Relaxed structures from a DFT study of interstitial O near the interface of amorphous HfO2 on amorphous InGaZnO4

They can include metastable forms and reference structures, such as a clean host or a free molecule. Learned potentials proposed many of the starting structures, and made any amorphous part.

A periodic cell (Ga20Hf40In20O161Zn20, charge -2), relaxed in r2SCAN:
261
Lattice="11 0 0 0 11 0 0 0 26.3517" pbc="T T T"
O 7.916 0.994 0.103
O 6.06 8.409 0.122
In 1.739 9.303 0.21
O 5.155 0.114 0.535
O 4.368 5.724 0.455
Ga 0.901 4.327 0.709
O 3.439 8.256 0.7
In 9.564 2.171 0.87
O 10.439 5.608 0.92
Zn 5.224 2.041 1.01
O 0.225 7.956 1.107
Zn 6.981 7.478 1.583
O 7.649 9.749 1.574
O 7.196 5.419 1.655
In 9.714 9.531 1.837
In 4.837 9.557 1.833
In 1.884 1.03 1.895
O 0.744 10.283 1.851
Zn 7.268 0.594 2.05
O 0.739 2.828 1.978
O 1.859 5.34 2.009
O 3.647 2.148 2.221
Ga 9.006 5.512 2.213
In 3.626 6.607 2.217
O 8.786 7.438 2.327
O 6.604 2.425 2.388
Ga 0.638 6.742 2.453
O 9.223 3.676 2.63
O 9.243 0.9 2.664
Zn 6.176 4.233 2.843
O 5.365 7.736 2.793
Zn 2.948 3.771 2.906
O 3.192 10.427 2.863
O 1.956 7.807 3.145
O 5.843 10.857 3.395
O 4.51 4.88 3.476
Ga 1.586 9.605 3.568
Zn 4.222 0.925 3.72
O 10.46 5.926 3.659
Zn 8.127 2.461 3.821
In 0.093 3.84 3.777
O 10.32 9.299 3.923
O 1.206 0.641 4.088
O 7.638 5.988 4.538
In 9.108 7.602 4.508
In 10.171 0.394 4.574
O 1.979 3.983 4.593
In 5.772 7.183 4.76
Ga 6.827 10.378 4.84
O 3.65 6.815 4.952
O 7.276 8.65 5.006
O 6.783 3.247 5.064
O 8.153 0.67 5.235
O 10.168 2.663 5.195
O 3.718 1.74 5.394
O 2.01 9.438 5.435
In 3.628 4.8 5.552
Ga 7.241 4.807 5.891
In 1.98 0.657 6.082
Zn 5.415 2.164 6.052
Ga 2.951 8.012 6.111
O 5.937 0.097 6.308
O 5.608 5.591 6.321
O 9.887 7.548 6.467
O 10.926 10.791 6.487
O 4.71 8.491 6.683
Zn 0.351 8.842 6.754
Ga 10.587 3.096 6.937
Ga 7.707 0.994 7.074
O 0.033 4.805 7.432
O 8.31 4.907 7.391
O 1.779 7.455 7.396
Ga 4.819 10.162 7.447
O 0.956 1.97 7.606
O 3.224 4.499 7.566
Ga 9.713 6.132 7.582
O 6.425 2.243 7.713
Zn 5.505 6.985 7.697
O 3.085 10.744 7.691
O 9.149 2.197 7.756
Zn 1.702 5.638 8.1
O 8.43 10.625 8.072
In 10.364 0.444 8.444
O 7.15 7.294 8.636
O 0.525 9.588 8.806
In 7.749 3.475 8.932
O 5.708 10.428 9.005
Zn 1.967 2.343 9.167
Ga 4.172 4.55 9.225
O 4.442 6.467 9.208
In 7.5 9.209 9.229
Ga 2.31 10.026 9.25
O 10.166 6.727 9.317
Zn 5.468 1.407 9.425
O 3.887 2.7 9.54
O 6.043 4.496 9.919
O 3.596 8.926 9.94
Ga 10.801 8.392 10.042
O 2.35 5.41 10.095
O 2.103 0.519 10.255
O 7.137 1.961 10.306
O 10.055 0.999 10.416
In 6.269 6.596 10.504
Ga 3.091 7.162 10.497
O 8.969 3.974 10.575
O 9.193 9.123 10.592
Ga 9.541 5.705 10.755
O 1.268 2.814 10.946
O 1.338 7.958 10.953
O 6.42 8.779 11.049
Ga 4.859 9.85 11.066
O 5.006 0.671 11.254
In 8.289 0.601 11.356
In 3.361 1.863 11.546
Zn 0.625 0.717 11.561
O 8.101 6.481 11.551
Zn 6.759 3.277 11.748
Ga 1.642 4.477 11.663
O 4.494 6.75 11.816
O 10.926 5.255 11.861
O 3.391 3.916 12.169
In 9.887 3.21 12.443
In 8.472 8.458 12.543
O 0.306 10.007 12.466
O 4.128 9.401 12.711
Ga 4.383 5.248 12.847
O 8.015 2.123 12.872
Ga 1.04 8.357 12.853
O 7.939 10.482 13.026
O 6.06 4.474 13.061
O 10.933 1.639 13.279
O 1.923 6.714 13.271
O 10.313 7.593 13.252
O 2.776 1.083 13.364
Zn 5.418 8.227 13.41
O 1.079 4.001 13.625
Zn 7.523 5.728 13.713
O 7.114 7.587 13.803
O 9.213 4.623 13.861
Hf 0 5.814 14.032
Zn 10.555 10.745 14.022
Zn 3.248 10.329 14.129
Hf 1.638 2.275 14.502
Hf 7.588 0.931 14.631
O 4.056 5.524 14.643
O 1.793 8.892 14.632
O 5.898 2.21 15.102
Hf 2.86 7.196 15.185
O 4.669 8.165 15.226
O 9.181 10.945 15.369
O 0.841 0.308 15.466
Hf 5.224 4.086 15.485
O 8.716 2.391 15.647
O 6.939 5.152 15.642
O 1.301 5.954 15.616
O 3.353 2.828 15.746
O 6.257 10.745 15.703
O 9.791 6.071 15.756
O 3.453 10.672 16.019
Hf 8.754 4.361 16.146
O 0.745 2.653 16.234
Hf 4.74 1.104 16.497
Hf 10.239 1.274 16.597
Hf 5.788 8.961 16.696
Hf 1.325 9.698 16.722
O 7.474 7.998 16.943
O 2.522 7.998 17.042
O 10.768 8.219 17.113
Hf 0.17 6.212 17.293
O 5.145 4.241 17.411
O 10.396 4.256 17.423
Hf 2.159 3.26 17.694
O 10.601 10.635 17.762
O 5.037 7.396 17.889
O 5.987 1.489 18.02
O 7.984 4.535 18.005
O 1.801 5.264 18.021
O 3.558 1.83 18.116
Hf 9.023 8.717 18.131
Hf 6.673 6.122 18.208
O 9.378 1.879 18.308
O 5.121 9.955 18.403
O 2.245 10.205 18.385
O 8.014 10.373 18.546
O 1.133 2.033 18.848
Hf 3.558 8.489 18.967
Hf 5.085 3.135 19.199
O 8.182 7.131 19.194
Hf 9.742 3.703 19.301
O 10.603 5.961 19.324
O 3.148 4.002 19.513
Hf 9.784 0.327 19.637
Hf 6.421 0.279 19.701
Hf 2.607 0.755 19.72
O 1.786 7.634 19.698
O 5.767 5.39 19.754
O 10.079 8.979 19.899
O 6.95 2.353 20.079
Hf 1.622 5.489 20.078
O 4.586 1.243 20.362
O 8.607 4.663 20.635
O 3.039 9.863 20.629
O 0.625 0.104 20.655
O 9.806 2.091 20.722
O 0.418 4.001 20.686
O 4.36 7.624 20.66
O 8.197 0.101 20.899
Hf 9.324 6.569 20.946
Hf 0.887 8.991 20.986
O 5.098 3.638 21.198
O 2.387 2.008 21.434
O 6.038 9.921 21.439
Hf 4.747 5.752 21.619
Hf 7.227 3.496 21.69
O 0.191 7.038 21.723
Hf 0.465 2.197 21.802
O 2.619 5.801 21.836
O 7.973 7.807 21.834
Hf 4.253 9.175 22.232
Hf 4.18 2.237 22.413
O 6.586 5.31 22.368
Hf 7.947 9.747 22.363
O 2.161 8.566 22.594
O 10.088 9.535 22.572
O 4.082 0.166 22.88
O 9.08 5.749 22.911
O 6.189 2.236 23.014
O 5.111 7.379 23.102
O 8.621 2.996 23.186
O 4.103 4.24 23.264
Hf 1.593 6.805 23.295
O 0.678 0.779 23.452
O 0.406 3.34 23.487
Hf 7.342 6.742 23.596
O 8.566 0.145 24.002
O 7.32 8.76 24.123
Hf 9.724 4.367 24.28
Hf 10.455 10.392 24.335
O 3.315 2.056 24.381
Hf 7.426 1.905 24.569
O 0.179 5.973 24.588
O 3.963 9.225 24.557
O 6.161 0.233 24.651
O 2.994 6.292 24.66
Hf 4.162 0.18 24.916
O 5.952 5.864 24.926
O 0.63 8.644 24.873
Hf 1.227 2.04 24.991
Hf 4.022 4.324 25.209
O 8.546 6.306 25.312
Hf 4.582 7.382 25.324
O 8.327 3.517 25.639
O 5.612 3.103 25.794
Hf 10.231 7.243 25.817
Hf 7.321 9.973 25.814
O 10.81 0.819 25.913
O 10.794 3.358 25.899
O 9.335 9.231 25.912
O 2.298 3.649 26.043
O 2.387 0.348 26.141
Zn 6.915 4.757 26.203

A periodic cell (Ga20Hf40In20O161Zn20, charge -1, net moment 1 μB), relaxed in r2SCAN:
261
Lattice="11 0 0 0 11 0 0 0 26.3517" pbc="T T T"
O 7.87 1.04 0.078
O 6.034 8.413 0.124
In 1.718 9.318 0.219
O 5.17 0.101 0.484
O 4.355 5.729 0.458
Ga 0.866 4.342 0.722
O 3.423 8.274 0.692
In 9.529 2.17 0.882
O 10.384 5.611 0.904
Zn 5.224 2.03 1.006
O 0.208 7.97 1.118
Zn 6.972 7.509 1.598
O 7.625 9.774 1.551
O 7.176 5.435 1.687
In 4.831 9.569 1.821
O 0.737 10.299 1.849
In 1.876 1.045 1.892
In 9.694 9.566 1.853
O 0.742 2.844 1.988
O 1.834 5.363 2.003
Zn 7.259 0.602 2.056
O 3.647 2.155 2.203
Ga 8.987 5.521 2.238
In 3.624 6.611 2.229
O 8.782 7.46 2.312
O 6.615 2.429 2.363
Ga 0.637 6.77 2.466
O 9.218 3.675 2.642
O 9.248 0.88 2.653
O 5.355 7.753 2.797
O 3.194 10.447 2.841
Zn 2.934 3.777 2.891
Zn 6.184 4.219 2.887
O 1.965 7.825 3.144
O 5.838 10.867 3.39
O 4.501 4.869 3.464
Ga 1.6 9.62 3.571
Zn 4.22 0.94 3.715
O 10.454 5.938 3.653
Zn 8.138 2.451 3.832
In 0.094 3.852 3.789
O 10.326 9.305 3.924
O 1.223 0.63 4.093
O 7.662 5.991 4.529
In 9.123 7.611 4.518
In 10.192 0.392 4.59
O 1.984 3.989 4.588
In 5.786 7.186 4.759
Ga 6.837 10.382 4.825
O 3.662 6.799 4.937
O 6.778 3.263 5.033
O 7.292 8.656 4.988
O 8.171 0.672 5.226
O 10.191 2.647 5.199
O 3.739 1.745 5.395
O 2.048 9.431 5.432
In 3.653 4.781 5.541
Ga 7.27 4.807 5.883
In 2.017 0.633 6.086
Zn 5.439 2.152 6.062
Ga 2.982 7.998 6.103
O 5.963 0.089 6.302
O 5.637 5.59 6.308
O 9.92 7.529 6.471
O 10.961 10.761 6.495
O 4.751 8.462 6.669
Zn 0.386 8.816 6.766
Ga 10.632 3.071 6.941
Ga 7.746 0.963 7.078
O 0.076 4.782 7.427
O 8.354 4.878 7.373
O 1.822 7.434 7.398
Ga 4.868 10.131 7.44
O 1.001 1.938 7.604
O 3.273 4.457 7.558
Ga 9.754 6.11 7.583
O 6.478 2.226 7.7
Zn 5.557 6.969 7.7
O 3.134 10.713 7.69
O 9.2 2.163 7.76
Zn 1.754 5.606 8.081
O 8.477 10.592 8.069
In 10.408 0.413 8.45
O 7.213 7.258 8.633
O 0.582 9.552 8.828
In 7.807 3.448 8.921
O 5.767 10.385 8.99
Zn 2.053 2.287 9.144
Ga 4.237 4.501 9.212
O 4.502 6.421 9.201
In 7.559 9.174 9.236
Ga 2.373 9.981 9.243
O 10.228 6.697 9.321
Zn 5.53 1.35 9.421
O 3.96 2.641 9.522
O 6.108 4.46 9.915
O 3.651 8.882 9.949
O 2.407 5.372 10.074
Ga 10.872 8.349 10.065
O 2.179 0.462 10.269
O 7.195 1.92 10.291
O 10.103 0.954 10.427
In 6.337 6.558 10.502
Ga 3.153 7.119 10.485
O 9.042 3.943 10.561
O 9.258 9.077 10.615
Ga 9.625 5.67 10.762
O 1.33 2.749 10.916
O 1.396 7.895 11.004
O 6.478 8.727 11.046
Ga 4.913 9.78 11.102
O 5.084 0.6 11.264
In 8.33 0.56 11.36
Zn 0.681 0.657 11.541
In 3.434 1.778 11.546
Ga 1.721 4.405 11.603
O 8.173 6.425 11.571
Zn 6.827 3.24 11.719
O 4.543 6.698 11.805
O 0.014 5.206 11.862
O 3.494 3.846 12.091
In 9.97 3.167 12.408
O 0.374 9.971 12.505
In 8.556 8.436 12.575
O 4.189 9.318 12.746
Ga 4.465 5.176 12.803
O 8.11 2.113 12.853
Ga 1.082 8.318 12.899
O 6.149 4.435 13.038
O 7.972 10.459 13.036
O 0.065 1.623 13.251
O 10.389 7.514 13.287
O 2.873 0.996 13.403
O 1.982 6.698 13.382
Zn 5.478 8.143 13.45
O 1.268 3.994 13.552
Zn 7.658 5.687 13.611
O 7.19 7.54 13.797
O 9.385 4.591 13.884
Zn 10.679 10.778 14.049
Hf 0.159 5.737 14.069
Zn 3.275 10.225 14.168
Hf 1.768 2.295 14.45
Hf 7.638 0.94 14.627
O 4.164 5.485 14.594
O 1.826 8.834 14.724
O 5.941 2.215 15.042
Hf 2.913 7.096 15.232
O 4.708 8.028 15.267
O 9.254 10.957 15.343
Hf 5.382 4.111 15.432
O 7.146 5.097 15.514
O 0.916 0.244 15.575
O 8.735 2.406 15.665
O 3.434 2.871 15.684
O 1.535 5.648 15.751
O 10.069 6.052 15.822
O 6.38 10.803 15.785
O 0.611 2.653 16.011
O 3.81 10.404 16.035
Hf 8.933 4.398 16.124
Hf 4.7 1.151 16.421
Hf 10.226 1.256 16.606
Hf 5.638 9.084 16.711
Hf 1.174 9.613 16.78
O 7.349 8.061 16.98
O 2.264 7.784 17.11
O 10.65 8.23 17.145
O 5.386 4.456 17.365
Hf 0.461 6.358 17.378
O 10.757 4.293 17.518
O 2.975 1.313 17.628
Hf 1.785 3.351 17.597
O 10.475 10.632 17.822
O 8.175 4.703 17.934
O 4.928 7.46 17.92
O 5.74 1.607 18.036
Hf 6.624 6.222 18.129
Hf 8.911 8.779 18.163
O 9.268 1.969 18.274
O 2.133 10.126 18.396
O 1.946 5.245 18.512
O 5.071 9.965 18.547
O 7.915 10.457 18.596
O 0.838 2.14 18.823
O 3.33 2.961 18.828
Hf 3.472 8.527 19.043
Hf 5.286 3.367 19.176
O 8.047 7.23 19.233
Hf 9.803 3.765 19.253
O 10.504 6.123 19.281
Hf 9.615 0.444 19.638
Hf 2.545 0.873 19.626
O 5.781 5.434 19.736
O 1.622 7.799 19.748
Hf 6.252 0.273 19.781
O 9.939 8.999 19.96
O 6.846 2.491 20.194
O 4.524 1.246 20.383
Hf 1.307 5.815 20.363
O 8.582 4.759 20.505
O 0.478 0.213 20.626
O 2.958 9.976 20.639
O 0.341 4.088 20.744
O 4.222 7.654 20.707
O 9.638 2.227 20.76
O 4.368 3.843 20.929
Hf 9.203 6.653 20.896
O 8.078 0.181 20.96
Hf 0.742 9.171 21.042
O 2.275 2.056 21.382
O 5.963 9.928 21.464
Hf 4.666 5.768 21.641
O 0.1 7.025 21.747
Hf 0.374 2.252 21.817
Hf 7.538 3.53 21.757
O 7.898 7.817 21.886
O 2.518 5.921 21.964
Hf 4.111 2.334 22.333
O 6.51 5.21 22.314
Hf 4.141 9.241 22.255
Hf 7.88 9.775 22.397
O 2.042 8.69 22.606
O 10.058 9.559 22.574
O 4.016 0.23 22.86
O 6.154 2.421 22.917
O 8.937 5.602 22.861
O 5.077 7.394 23.123
O 8.708 2.871 23.279
O 4.109 4.31 23.266
O 0.592 0.819 23.441
Hf 1.511 6.954 23.428
O 0.392 3.389 23.509
Hf 7.244 6.715 23.579
O 8.498 0.111 24.029
O 7.25 8.756 24.136
O 3.25 2.116 24.325
Hf 9.69 4.404 24.337
Hf 10.391 10.427 24.366
O 3.922 9.268 24.532
O 6.109 0.293 24.583
Hf 7.305 1.978 24.584
O 0.081 6.019 24.596
O 2.922 6.362 24.712
Hf 4.11 0.241 24.881
O 5.882 5.845 24.915
O 0.588 8.633 24.884
Hf 1.187 2.072 24.979
Hf 3.993 4.348 25.21
O 8.483 6.341 25.273
Hf 4.557 7.419 25.327
O 8.242 3.588 25.631
O 5.566 3.072 25.753
Hf 7.264 10.014 25.795
O 10.782 0.82 25.918
O 10.742 3.354 25.924
Hf 10.149 7.274 25.864
O 9.293 9.253 25.92
O 2.25 3.685 26.027
O 2.364 0.378 26.123
Zn 6.857 4.816 26.241

A periodic cell (Ga20Hf40In20O161Zn20), relaxed in r2SCAN:
261
Lattice="11 0 0 0 11 0 0 0 26.3517" pbc="T T T"
O 7.888 1.037 0.062
O 6.057 8.393 0.111
In 1.729 9.315 0.234
O 4.377 5.707 0.441
O 5.187 0.086 0.471
Ga 0.87 4.338 0.725
O 3.44 8.264 0.674
In 9.541 2.153 0.902
O 10.376 5.594 0.875
Zn 5.232 2.023 1.005
O 0.215 7.961 1.124
O 7.631 9.776 1.536
Zn 6.98 7.496 1.599
O 7.181 5.425 1.694
In 4.844 9.565 1.822
O 0.747 10.295 1.85
In 1.885 1.042 1.908
In 9.698 9.562 1.859
O 0.757 2.843 1.993
O 1.841 5.367 1.995
Zn 7.266 0.596 2.062
O 3.659 2.153 2.202
Ga 8.998 5.513 2.226
In 3.643 6.597 2.215
O 8.79 7.456 2.302
O 6.63 2.424 2.353
Ga 0.658 6.775 2.48
O 9.229 3.666 2.643
O 9.259 0.859 2.652
O 5.362 7.748 2.791
O 3.204 10.445 2.833
Zn 2.948 3.772 2.904
Zn 6.196 4.209 2.917
O 1.991 7.83 3.138
O 5.847 10.862 3.396
O 4.506 4.878 3.468
O 10.46 5.935 3.64
Ga 1.616 9.619 3.578
Zn 4.231 0.936 3.716
Zn 8.148 2.449 3.844
In 0.103 3.851 3.795
O 10.334 9.297 3.925
O 1.228 0.625 4.095
O 7.664 5.997 4.53
In 9.125 7.608 4.516
In 10.195 0.384 4.595
O 1.992 4 4.593
In 5.79 7.195 4.763
Ga 6.839 10.388 4.84
O 6.771 3.28 5.018
O 3.673 6.818 4.952
O 7.296 8.661 4.989
O 8.17 0.687 5.226
O 10.196 2.643 5.198
O 3.74 1.741 5.391
O 2.063 9.439 5.439
In 3.65 4.804 5.556
Ga 7.268 4.816 5.886
In 2.021 0.634 6.09
Zn 5.431 2.168 6.061
Ga 2.996 8.012 6.125
O 5.971 0.096 6.322
O 5.641 5.601 6.32
O 9.922 7.529 6.469
O 10.963 10.755 6.496
O 4.759 8.473 6.704
Zn 0.391 8.812 6.769
Ga 10.634 3.07 6.942
Ga 7.738 0.984 7.082
O 0.077 4.782 7.428
O 8.347 4.896 7.381
O 1.823 7.442 7.406
Ga 4.874 10.145 7.465
O 1 1.937 7.606
O 3.278 4.489 7.577
Ga 9.762 6.112 7.583
O 6.468 2.257 7.693
Zn 5.558 6.966 7.722
O 3.139 10.731 7.703
O 9.194 2.175 7.761
Zn 1.746 5.617 8.093
O 8.461 10.604 8.067
In 10.401 0.408 8.441
O 7.207 7.267 8.669
O 0.589 9.552 8.832
In 7.801 3.473 8.915
O 5.752 10.412 9.032
Zn 2.031 2.283 9.16
O 4.512 6.437 9.245
In 7.56 9.188 9.246
Ga 4.207 4.526 9.254
O 10.249 6.694 9.322
Ga 2.374 9.998 9.251
Zn 5.505 1.388 9.433
O 3.94 2.667 9.543
O 6.102 4.474 9.988
O 3.646 8.899 9.975
O 2.404 5.393 10.097
Ga 10.89 8.348 10.067
O 2.16 0.468 10.285
O 7.178 1.958 10.27
O 10.099 0.952 10.409
In 6.33 6.587 10.54
Ga 3.156 7.138 10.523
O 9.029 3.972 10.568
O 9.268 9.06 10.6
Ga 9.633 5.696 10.769
O 1.339 2.758 10.939
O 1.396 7.905 11.048
O 6.482 8.76 11.071
Ga 4.918 9.831 11.088
In 8.313 0.63 11.339
O 5.068 0.656 11.298
Zn 0.656 0.62 11.554
In 3.401 1.825 11.57
Ga 1.717 4.412 11.629
O 8.181 6.437 11.602
Zn 6.777 3.327 11.693
O 0.012 5.217 11.88
O 4.543 6.735 11.861
O 3.504 3.904 12.118
In 9.915 3.208 12.406
In 8.572 8.455 12.549
O 0.302 9.949 12.544
O 4.211 9.386 12.756
O 7.979 2.161 12.86
Ga 4.465 5.216 12.868
Ga 1.059 8.312 12.935
O 8.023 10.498 13.005
O 6.184 4.515 13.113
O 10.841 1.56 13.199
O 2.698 1.012 13.348
O 10.385 7.482 13.314
O 2.012 6.678 13.419
Zn 5.504 8.226 13.461
O 1.196 3.923 13.567
Zn 7.753 5.772 13.65
O 7.208 7.611 13.825
O 9.399 4.588 13.935
Zn 10.383 10.732 13.98
Hf 0.208 5.721 14.095
Zn 3.245 10.271 14.127
Hf 1.507 2.154 14.478
Hf 7.474 0.974 14.575
O 4.241 5.497 14.694
O 1.821 8.83 14.72
O 5.714 2.251 15.006
Hf 2.963 7.111 15.253
O 4.701 8.17 15.297
Hf 5.644 4.221 15.393
O 9.027 10.902 15.352
O 0.725 0.342 15.532
O 7.33 5.192 15.589
O 8.463 2.368 15.689
O 6.138 10.809 15.7
O 2.954 2.678 15.838
O 1.611 5.643 15.81
O 0.13 2.808 15.917
O 10.162 6.051 15.856
O 3.39 10.615 16.041
Hf 9.145 4.303 16.147
Hf 4.61 1.15 16.414
Hf 10.02 1.187 16.571
Hf 1.301 9.731 16.72
Hf 5.795 9.016 16.759
O 7.472 8.017 16.939
O 2.36 7.832 17.123
O 10.761 8.291 17.111
O 5.466 4.396 17.336
Hf 0.547 6.441 17.413
Hf 1.657 3.409 17.454
O 10.812 4.394 17.603
O 10.48 10.64 17.812
O 8.274 4.637 17.924
O 5.043 7.423 17.907
O 3.193 1.441 17.983
O 5.775 1.575 18.011
Hf 6.752 6.15 18.111
Hf 9.012 8.778 18.141
O 9.25 1.966 18.288
O 2.173 10.17 18.408
O 3.389 2.794 18.508
O 2.029 5.198 18.528
O 5.085 9.947 18.496
O 7.92 10.418 18.532
O 0.859 2.162 18.739
Hf 3.516 8.499 19.01
Hf 5.348 3.339 19.168
O 8.122 7.212 19.21
Hf 9.836 3.722 19.268
O 10.568 6.188 19.299
Hf 9.661 0.416 19.644
Hf 6.274 0.265 19.742
O 5.87 5.368 19.705
O 1.657 7.784 19.724
Hf 2.507 0.757 19.807
O 9.968 9.048 19.947
O 6.867 2.497 20.197
O 4.525 1.256 20.381
Hf 1.354 5.789 20.36
O 8.614 4.737 20.482
O 0.521 0.186 20.639
O 2.989 9.921 20.65
O 4.256 7.616 20.668
O 9.674 2.192 20.773
O 4.262 3.849 20.813
O 0.351 4.091 20.763
O 8.088 0.155 20.909
Hf 9.238 6.621 20.896
Hf 0.754 9.117 21.061
O 2.264 2.057 21.422
O 5.976 9.917 21.435
Hf 4.679 5.742 21.601
Hf 7.585 3.543 21.778
O 0.125 7.035 21.751
Hf 0.365 2.282 21.885
O 7.939 7.803 21.873
O 2.54 5.924 21.969
Hf 4.14 2.345 22.318
O 6.517 5.2 22.286
Hf 4.186 9.213 22.272
Hf 7.902 9.763 22.381
O 2.074 8.675 22.613
O 10.079 9.554 22.565
O 4.025 0.224 22.844
O 8.934 5.547 22.836
O 6.181 2.431 22.894
O 5.093 7.375 23.097
O 4.145 4.295 23.218
O 8.75 2.854 23.29
Hf 1.532 6.943 23.441
O 0.595 0.828 23.452
O 0.421 3.416 23.543
Hf 7.252 6.706 23.564
O 8.508 0.098 24.008
O 7.244 8.754 24.108
O 3.273 2.126 24.309
Hf 9.691 4.416 24.374
Hf 10.397 10.42 24.374
O 3.969 9.26 24.514
O 6.12 0.302 24.572
Hf 7.322 1.978 24.587
O 0.091 6.02 24.594
O 2.95 6.334 24.702
Hf 4.124 0.241 24.87
O 5.897 5.832 24.896
O 0.606 8.631 24.889
Hf 1.203 2.058 25.005
Hf 3.993 4.336 25.18
O 8.506 6.343 25.233
Hf 4.581 7.406 25.325
O 8.229 3.601 25.626
O 5.565 3.065 25.744
Hf 7.266 10.01 25.785
O 10.796 0.795 25.925
O 10.742 3.327 25.937
Hf 10.16 7.277 25.865
O 9.295 9.245 25.904
O 2.254 3.686 26.019
O 2.382 0.381 26.114
Zn 6.818 4.795 26.262
